Relaxed crystal structures

GaTe (P-6m2), relaxed in r2SCAN:
{"group": "P-6m2", "cell": {"a": 4.094, "c": 17.573}, "sites": [["Ga", "2g", 0, 0, 0.0693], ["Ga", "2h", "1/3", "2/3", 0.4307], ["Te", "2g", 0, 0, 0.3593], ["Te", "2i", "2/3", "1/3", 0.1407]]}

AlTe (P-6m2), relaxed in r2SCAN:
{"group": "P-6m2", "cell": {"a": 4.098, "c": 17.967}, "sites": [["Al", "2g", 0, 0, 0.0714], ["Al", "2h", "1/3", "2/3", 0.4286], ["Te", "2g", 0, 0, 0.3584], ["Te", "2i", "2/3", "1/3", 0.1416]]}
